Relaxed point defects in Cd2GeAs4 (Pnma)

Each is one defect in a periodic cell, named by the atoms that it adds and removes. Nearby atoms may have rearranged, and its site needn't be the most stable one. Unless it was free, the lattice is the bulk crystal's, which may come from another functional.

One interstitial Ne atom (As32Cd16Ge8Ne, charge +2), relaxed in r2SCAN:
57
Lattice="7.2921 -7.4665 0 -7.2921 -7.4665 0 0 0 -12.738" pbc="T T T"
As -0.683 -9.359 -12.241
As -0.682 -1.838 -12.241
Ge -3.086 -9.379 -11.851
Ge 4.208 -9.285 -11.851
As -2.822 -5.599 -11.692
As 4.448 -5.599 -11.693
Cd 0.647 -7.258 -11.151
Cd 0.647 -3.939 -11.151
Cd 0.706 -11.372 -11.046
Cd -6.588 -7.289 -11.044
As 3.364 -11.151 -10.581
As -3.929 -7.513 -10.581
As 3.273 -7.424 -10.561
As 3.273 -3.775 -10.562
Ne -4.845 -5.599 -8.906
As -0.185 -7.414 -8.61
As -0.184 -3.787 -8.609
As -0.283 -11.287 -8.542
As 7.009 -7.38 -8.541
Cd -2.932 -11.19 -8.117
Cd -2.797 -7.58 -8.124
Cd 4.359 -7.476 -8.116
Cd -2.796 -3.619 -8.122
Ge 0.618 -9.356 -7.347
As 0.852 -5.601 -7.336
Ge 0.618 -1.845 -7.346
As 0.604 -13.067 -7.093
As 2.951 -9.369 -6.625
As -4.34 -9.297 -6.625
As -2.999 -5.6 -6.197
As 4.067 -5.6 -6.132
As -0.911 -9.326 -5.415
Ge -0.688 -5.599 -5.407
As -0.912 -1.875 -5.416
Ge -0.941 -13.067 -5.26
Cd 2.799 -11.28 -4.685
Cd -4.494 -7.385 -4.685
Cd 2.795 -7.523 -4.644
Cd 2.795 -3.676 -4.643
As 0.134 -11.148 -4.158
As -7.158 -7.52 -4.159
As 0.164 -7.532 -4.159
As 0.164 -3.668 -4.158
As -3.301 -11.167 -2.272
As -3.346 -7.494 -2.26
As 3.991 -7.497 -2.272
As -3.346 -3.704 -2.26
Cd -0.665 -11.011 -1.635
Cd -0.72 -7.668 -1.649
Cd 6.627 -7.654 -1.635
Cd -0.72 -3.531 -1.648
As -4.484 -9.351 -1.129
As 2.809 -9.313 -1.129
Ge -4.23 -5.599 -0.974
Ge 3.082 -5.599 -1.014
As 0.671 -5.599 -0.568
As 0.669 -13.066 -0.471

One interstitial Ne atom (As32Cd16Ge8Ne, charge +1, atomic moments summing to 0.6 μB), relaxed in r2SCAN:
57
Lattice="7.2921 -7.4665 0 -7.2921 -7.4665 0 0 0 -12.738" pbc="T T T"
As -0.674 -9.353 -12.232
As -0.675 -1.845 -12.232
Ge -3.069 -9.374 -11.834
Ge 4.222 -9.292 -11.834
As -2.831 -5.599 -11.719
As 4.441 -5.6 -11.72
Cd 0.649 -7.256 -11.155
Cd 0.65 -3.941 -11.156
Cd 0.702 -11.368 -11.053
Cd -6.591 -7.296 -11.053
As 3.361 -11.164 -10.584
As -3.931 -7.501 -10.584
As 3.275 -7.416 -10.572
As 3.275 -3.783 -10.572
Ne -4.854 -5.6 -8.897
As -0.198 -7.404 -8.611
As -0.198 -3.795 -8.611
As -0.31 -11.294 -8.545
As 6.982 -7.372 -8.544
Cd -2.963 -11.241 -8.099
Cd -2.805 -7.534 -8.105
Cd 4.329 -7.425 -8.099
Cd -2.805 -3.665 -8.105
Ge 0.608 -9.357 -7.371
Ge 0.608 -1.843 -7.37
As 0.844 -5.6 -7.328
As 0.591 -13.066 -7.093
As 2.948 -9.364 -6.706
As -4.344 -9.302 -6.706
As -2.994 -5.6 -6.117
As 4.073 -5.599 -6.044
As -0.899 -9.326 -5.419
Ge -0.677 -5.6 -5.381
As -0.9 -1.873 -5.419
Ge -0.926 -13.066 -5.236
Cd 2.823 -11.226 -4.703
Cd 2.817 -7.572 -4.655
Cd -4.47 -7.439 -4.703
Cd 2.817 -3.626 -4.655
As 0.158 -11.139 -4.158
As -7.135 -7.527 -4.158
As 0.185 -7.542 -4.157
As 0.184 -3.658 -4.157
As -3.298 -11.159 -2.264
As -3.348 -7.506 -2.252
As 3.994 -7.506 -2.265
As -3.348 -3.693 -2.251
Cd -0.662 -11.01 -1.631
Cd -0.726 -7.663 -1.647
Cd 6.629 -7.655 -1.632
Cd -0.725 -3.536 -1.646
As -4.477 -9.355 -1.104
As 2.815 -9.31 -1.105
Ge -4.25 -5.6 -0.992
Ge 3.065 -5.599 -1.034
As 0.661 -5.599 -0.581
As 0.659 -13.066 -0.481

One interstitial Ne atom (As64Cd32Ge16Ne), relaxed in r2SCAN:
113
Lattice="0 7.4665 -12.738 0 7.4665 12.738 14.5842 7.4665 0" pbc="T T T"
As 4.431 9.325 -11.769
Ge 11.528 13.064 -11.694
Cd 0.676 7.642 -11.091
Cd 7.935 11.02 -11.057
As 14.252 15.02 -8.611
As 7.006 11.009 -8.533
Cd 4.345 7.619 -8.033
Cd 4.285 10.889 -8.032
Cd 11.612 11.03 -8.035
Cd 11.615 15.094 -8.036
Ge 0.581 5.597 -7.429
As 0.8 9.328 -7.37
Ge 7.884 13.057 -7.413
As 8.148 9.263 -7.311
As 2.95 5.599 -6.875
As 10.25 13.064 -6.851
As 11.62 16.792 -5.888
As 4.336 9.296 -5.847
As 6.488 13.056 -5.37
As 13.764 13.061 -5.387
Ge 6.707 9.313 -5.298
Ge 13.985 16.797 -5.329
Cd 2.928 7.278 -4.721
Cd 2.975 11.386 -4.745
Cd 10.252 11.36 -4.711
Cd 10.249 14.762 -4.71
As 0.334 11.282 -4.152
As 0.303 3.817 -4.142
As 0.302 7.372 -4.142
As 7.623 7.363 -4.116
As 7.617 11.277 -4.129
As 7.615 14.838 -4.13
As 3.957 3.809 -2.257
As 3.959 7.391 -2.256
As 3.967 11.288 -2.25
As 11.264 7.382 -2.227
As 11.253 11.282 -2.228
As 3.967 14.844 -2.249
As 11.253 14.849 -2.229
As 11.262 18.748 -2.227
Cd 6.598 7.289 -1.656
Cd 6.601 11.37 -1.653
Cd 13.884 11.377 -1.656
Cd 6.603 14.758 -1.651
Cd 13.886 14.753 -1.654
Cd 13.9 18.854 -1.673
As 2.773 5.6 -1.088
Ge 3.03 9.339 -1.071
Ge 10.334 9.329 -1.041
As 2.837 13.066 -1.012
As 10.124 13.066 -0.997
Ge 10.332 16.798 -1.04
As 0.664 1.86 -0.513
As 0.664 9.342 -0.514
As 7.964 9.328 -0.485
As 7.963 16.804 -0.484
As 6.563 5.594 0.461
As 6.601 13.06 0.496
As 13.895 13.061 0.496
As 13.898 20.527 0.492
Ge 4.156 5.599 0.939
As 4.432 9.336 0.968
As 11.73 9.325 1.003
Ge 4.231 13.064 1.036
Ge 11.526 13.064 1.044
As 11.73 16.802 1.003
Cd 0.659 3.533 1.648
Cd 0.657 7.662 1.646
Cd 0.678 11.019 1.649
Cd 7.936 7.639 1.678
Cd 7.972 11.02 1.657
Cd 7.97 15.105 1.656
As 3.293 3.635 2.192
As 10.592 7.542 2.227
As 3.292 7.56 2.191
As 3.315 11.111 2.223
As 10.607 11.113 2.233
As 3.315 15.015 2.223
As 10.606 15.013 2.232
As 10.591 18.584 2.227
Ne 5.45 5.595 3.302
As 6.984 11.117 4.149
As 14.261 11.115 4.135
As 6.985 15.002 4.15
As 14.261 15.013 4.134
As 14.251 18.574 4.129
As 7.008 7.642 4.203
Cd 4.289 7.77 4.702
Cd 4.341 11.039 4.708
Cd 11.628 11.032 4.71
Cd 11.629 15.093 4.708
Ge 0.619 5.597 5.31
Ge 7.898 13.058 5.339
As 0.8 9.333 5.368
As 8.148 9.39 5.426
As 3 5.599 5.822
As 10.262 13.064 5.892
As 4.334 9.353 6.891
As 11.62 16.792 6.851
As 13.793 13.061 7.345
Ge 6.706 9.338 7.438
As 6.491 13.058 7.378
Ge 13.985 16.792 7.41
Cd 2.973 7.268 7.996
Cd 2.931 11.379 8.015
Cd 10.261 11.361 8.031
Cd 10.259 14.76 8.033
As 0.334 7.372 8.587
As 7.622 11.285 8.621
Cd 6.595 11.373 11.08
Cd 13.903 14.741 11.067
Ge 3.03 9.325 11.668
As 10.131 13.066 11.739
